Relaxed structures from a DFT study of these cases:
- Mo in place of one Ru atom in the top plane of the stepped Ru(10-15) surface
- Mo in place of one Ru atom 0.8 Å below the stepped Ru(10-15) surface
- Mo in place of one Ru atom 2.3 Å below the stepped Ru(10-15) surface
- Mo in place of one Ru atom 3.9 Å below the stepped Ru(10-15) surface

They can include metastable forms, forms that only their symmetry keeps from distorting, and reference structures, such as a clean host or a free molecule. Many lattices were held, and may come from another functional. Learned potentials proposed many of the starting structures, and made any amorphous part.

A slab (1 Mo and 77 Ru atoms), relaxed in rev-vdW-DF2 with the first 21 atoms held:
78
Lattice="12.5576 0 0 -0.8766 8.0795 0 0 0 23.3" pbc="T T F"
Ru 1.042 0.113 5.5
Ru 0.75 2.806 5.5
Ru 0.458 5.499 5.5
Ru 6.737 2.093 5.634
Ru 6.444 4.787 5.634
Ru 6.152 7.48 5.634
Ru 11.262 1.222 6.303
Ru 10.97 3.915 6.303
Ru 10.678 6.608 6.303
Ru 4.691 0.509 6.437
Ru 4.399 3.202 6.437
Ru 4.107 5.895 6.437
Ru 8.925 2.331 7.106
Ru 8.632 5.024 7.106
Ru 8.34 7.717 7.106
Ru 2.354 1.618 7.24
Ru 2.061 4.311 7.24
Ru 1.769 7.004 7.24
Ru 6.879 0.746 7.909
Ru 6.587 3.439 7.909
Ru 6.295 6.133 7.909
Ru 0.293 0.03 7.95
Ru 0.001 2.724 7.951
Ru -0.292 5.416 7.951
Ru 4.535 1.856 8.657
Ru 4.244 4.548 8.662
Ru 3.951 7.238 8.657
Ru 10.529 1.144 8.792
Ru 10.236 3.837 8.792
Ru 9.944 6.529 8.792
Ru 2.494 0.271 9.492
Ru 2.206 2.963 9.493
Ru 1.913 5.658 9.492
Ru 8.193 2.252 9.615
Ru 7.901 4.945 9.616
Ru 7.609 7.639 9.615
Ru 0.143 1.376 10.256
Ru -0.148 4.071 10.254
Ru -0.439 6.764 10.254
Ru 6.144 0.666 10.43
Ru 5.846 3.354 10.426
Ru 5.552 6.057 10.425
Ru 10.373 2.488 11.088
Ru 10.077 5.182 11.092
Ru 9.789 7.876 11.088
Ru 3.802 1.773 11.222
Ru 3.508 4.467 11.231
Ru 3.217 7.162 11.223
Ru 8.343 0.905 11.902
Ru 8.046 3.599 11.902
Ru 7.753 6.29 11.901
Ru 1.755 0.189 12.016
Ru 1.458 2.887 12.013
Ru 1.167 5.573 12.013
Ru 6.01 2.017 12.71
Ru 5.717 4.708 12.712
Ru 5.427 7.397 12.709
Ru 11.978 1.304 12.82
Ru 11.69 3.996 12.816
Ru 11.4 6.691 12.816
Ru 3.925 0.423 13.535
Ru 3.634 3.112 13.546
Ru 3.342 5.815 13.545
Ru 9.639 2.405 13.641
Ru 9.333 5.1 13.648
Ru 9.053 7.798 13.642
Ru 1.567 1.528 14.228
Ru 1.274 4.225 14.232
Ru 0.982 6.92 14.23
Ru 7.583 0.822 14.372
Ru 7.289 3.512 14.371
Ru 6.999 6.213 14.37
Ru 11.882 2.657 14.967
Ru 11.585 5.349 14.965
Ru 11.292 8.04 14.968
Ru 5.333 1.923 15.127
Mo 4.987 4.625 15.107
Ru 4.747 7.338 15.126

A slab (1 Mo and 77 Ru atoms), relaxed in rev-vdW-DF2 with the first 21 atoms held:
78
Lattice="12.5576 0 0 -0.8766 8.0795 0 0 0 23.3" pbc="T T F"
Ru 1.042 0.113 5.5
Ru 0.75 2.806 5.5
Ru 0.458 5.499 5.5
Ru 6.737 2.093 5.634
Ru 6.444 4.787 5.634
Ru 6.152 7.48 5.634
Ru 11.262 1.222 6.303
Ru 10.97 3.915 6.303
Ru 10.678 6.608 6.303
Ru 4.691 0.509 6.437
Ru 4.399 3.202 6.437
Ru 4.107 5.895 6.437
Ru 8.925 2.331 7.106
Ru 8.632 5.024 7.106
Ru 8.34 7.717 7.106
Ru 2.354 1.618 7.24
Ru 2.061 4.311 7.24
Ru 1.769 7.004 7.24
Ru 6.879 0.746 7.909
Ru 6.587 3.439 7.909
Ru 6.295 6.133 7.909
Ru 0.292 0.03 7.95
Ru 0.001 2.723 7.95
Ru -0.293 5.417 7.95
Ru 4.536 1.855 8.66
Ru 4.245 4.549 8.658
Ru 3.953 7.241 8.658
Ru 10.529 1.145 8.794
Ru 10.237 3.835 8.793
Ru 9.944 6.529 8.795
Ru 2.494 0.272 9.49
Ru 2.201 2.962 9.491
Ru 1.912 5.658 9.491
Ru 8.195 2.252 9.621
Ru 7.896 4.942 9.613
Ru 7.603 7.642 9.612
Ru 0.146 1.378 10.254
Ru -0.147 4.07 10.256
Ru -0.44 6.764 10.257
Ru 6.153 0.664 10.422
Ru 5.859 3.364 10.422
Ru 5.561 6.052 10.434
Ru 10.373 2.49 11.094
Ru 10.08 5.183 11.089
Ru 9.787 7.874 11.088
Ru 3.797 1.773 11.232
Ru 3.498 4.471 11.219
Ru 3.206 7.155 11.219
Ru 8.345 0.9 11.915
Ru 8.051 3.604 11.915
Ru 7.755 6.291 11.925
Ru 1.754 0.192 12.014
Ru 1.459 2.882 12.015
Ru 1.174 5.576 12.015
Ru 6.002 2.014 12.692
Ru 5.71 4.708 12.706
Ru 5.419 7.399 12.706
Ru 11.987 1.303 12.82
Ru 11.695 4 12.82
Ru 11.4 6.692 12.823
Ru 3.927 0.428 13.522
Ru 3.634 3.114 13.523
Ru 3.354 5.812 13.549
Ru 9.354 5.094 13.641
Ru 9.062 7.804 13.641
Ru 9.627 2.408 13.663
Ru 1.57 1.533 14.232
Ru 1.281 4.227 14.229
Ru 0.993 6.918 14.228
Ru 7.568 0.844 14.369
Ru 7.281 3.492 14.369
Mo 6.973 6.207 14.386
Ru 11.88 2.658 14.965
Ru 11.601 5.353 14.973
Ru 11.31 8.042 14.973
Ru 5.326 1.937 15.111
Ru 5.017 4.638 15.137
Ru 4.728 7.312 15.136

A slab (1 Mo and 77 Ru atoms), relaxed in rev-vdW-DF2 with the first 21 atoms held:
78
Lattice="12.5576 0 0 -0.8766 8.0795 0 0 0 23.3" pbc="T T F"
Ru 1.042 0.113 5.5
Ru 0.75 2.806 5.5
Ru 0.458 5.499 5.5
Ru 6.737 2.093 5.634
Ru 6.444 4.787 5.634
Ru 6.152 7.48 5.634
Ru 11.262 1.222 6.303
Ru 10.97 3.915 6.303
Ru 10.678 6.608 6.303
Ru 4.691 0.509 6.437
Ru 4.399 3.202 6.437
Ru 4.107 5.895 6.437
Ru 8.925 2.331 7.106
Ru 8.632 5.024 7.106
Ru 8.34 7.717 7.106
Ru 2.354 1.618 7.24
Ru 2.061 4.311 7.24
Ru 1.769 7.004 7.24
Ru 6.879 0.746 7.909
Ru 6.587 3.439 7.909
Ru 6.295 6.133 7.909
Ru 0.29 0.026 7.947
Ru -0.003 2.727 7.947
Ru -0.291 5.417 7.952
Ru 4.536 1.854 8.661
Ru 4.244 4.548 8.657
Ru 3.953 7.241 8.658
Ru 10.532 1.143 8.803
Ru 10.242 3.837 8.788
Ru 9.949 6.53 8.789
Ru 2.497 0.27 9.495
Ru 2.204 2.964 9.495
Ru 1.915 5.657 9.494
Ru 8.188 2.25 9.607
Ru 7.903 4.944 9.61
Ru 7.605 7.64 9.607
Ru 0.149 1.377 10.246
Ru -0.146 4.065 10.263
Ru -0.439 6.768 10.263
Ru 6.151 0.666 10.428
Ru 5.856 3.361 10.427
Ru 5.555 6.051 10.428
Ru 10.367 2.493 11.09
Ru 10.082 5.182 11.091
Ru 9.783 7.869 11.09
Ru 3.797 1.773 11.232
Ru 3.513 4.468 11.227
Ru 3.222 7.16 11.228
Ru 8.352 0.907 11.903
Ru 8.054 3.597 11.904
Ru 7.759 6.292 11.903
Ru 1.761 0.181 12.028
Ru 1.469 2.891 12.028
Ru 1.168 5.575 12.013
Ru 6.01 2.014 12.695
Ru 5.715 4.708 12.694
Ru 5.428 7.4 12.696
Ru 11.696 4.003 12.833
Ru 11.406 6.686 12.834
Mo 11.994 1.304 12.862
Ru 3.934 0.422 13.535
Ru 3.642 3.121 13.536
Ru 3.346 5.81 13.531
Ru 9.346 5.102 13.639
Ru 9.617 2.409 13.662
Ru 9.034 7.791 13.662
Ru 1.281 4.223 14.235
Ru 0.989 6.919 14.235
Ru 1.597 1.533 14.25
Ru 7.569 0.82 14.36
Ru 7.263 3.514 14.365
Ru 6.972 6.204 14.366
Ru 11.867 2.658 14.989
Ru 11.587 5.348 14.976
Ru 11.285 8.037 14.99
Ru 5.328 1.936 15.115
Ru 5.037 4.632 15.116
Ru 4.741 7.326 15.114

A slab (1 Mo and 77 Ru atoms), relaxed in rev-vdW-DF2 with the first 21 atoms held:
78
Lattice="12.5576 0 0 -0.8766 8.0795 0 0 0 23.3" pbc="T T F"
Ru 1.042 0.113 5.5
Ru 0.75 2.806 5.5
Ru 0.458 5.499 5.5
Ru 6.737 2.093 5.634
Ru 6.444 4.787 5.634
Ru 6.152 7.48 5.634
Ru 11.262 1.222 6.303
Ru 10.97 3.915 6.303
Ru 10.678 6.608 6.303
Ru 4.691 0.509 6.437
Ru 4.399 3.202 6.437
Ru 4.107 5.895 6.437
Ru 8.925 2.331 7.106
Ru 8.632 5.024 7.106
Ru 8.34 7.717 7.106
Ru 2.354 1.618 7.24
Ru 2.061 4.311 7.24
Ru 1.769 7.004 7.24
Ru 6.879 0.746 7.909
Ru 6.587 3.439 7.909
Ru 6.295 6.133 7.909
Ru -0.004 2.728 7.948
Ru -0.296 5.413 7.948
Ru 0.295 0.03 7.951
Ru 4.534 1.857 8.665
Ru 4.247 4.547 8.657
Ru 3.95 7.238 8.665
Ru 10.524 1.143 8.795
Ru 10.239 3.836 8.794
Ru 9.946 6.531 8.793
Ru 2.495 0.271 9.496
Ru 2.195 2.963 9.492
Ru 1.903 5.656 9.492
Ru 8.2 2.253 9.613
Ru 7.899 4.945 9.616
Ru 7.615 7.64 9.611
Ru 0.142 1.375 10.258
Ru -0.142 4.071 10.259
Ru -0.441 6.764 10.259
Ru 6.142 0.666 10.431
Ru 5.864 3.355 10.431
Ru 5.57 6.06 10.43
Ru 10.375 2.488 11.095
Ru 10.078 5.183 11.094
Ru 9.787 7.876 11.091
Ru 3.797 1.768 11.239
Ru 3.212 7.166 11.238
Mo 3.518 4.469 11.251
Ru 8.339 0.905 11.904
Ru 8.051 3.6 11.907
Ru 7.758 6.292 11.907
Ru 1.752 0.19 12.02
Ru 1.45 2.886 12.028
Ru 1.159 5.57 12.028
Ru 6.008 2.015 12.7
Ru 5.726 4.709 12.712
Ru 5.422 7.402 12.699
Ru 11.974 1.299 12.827
Ru 11.688 3.997 12.825
Ru 11.388 6.694 12.828
Ru 3.926 0.427 13.55
Ru 9.631 2.408 13.647
Ru 3.63 3.125 13.563
Ru 3.34 5.806 13.563
Ru 9.053 7.797 13.637
Ru 9.339 5.103 13.651
Ru 1.561 1.527 14.235
Ru 1.274 4.225 14.244
Ru 0.976 6.922 14.235
Ru 7.561 0.822 14.37
Ru 7.287 3.507 14.371
Ru 6.99 6.217 14.371
Ru 11.872 2.653 14.975
Ru 11.58 5.351 14.975
Ru 11.293 8.043 14.982
Ru 5.342 1.932 15.123
Ru 5.047 4.634 15.126
Ru 4.757 7.337 15.123
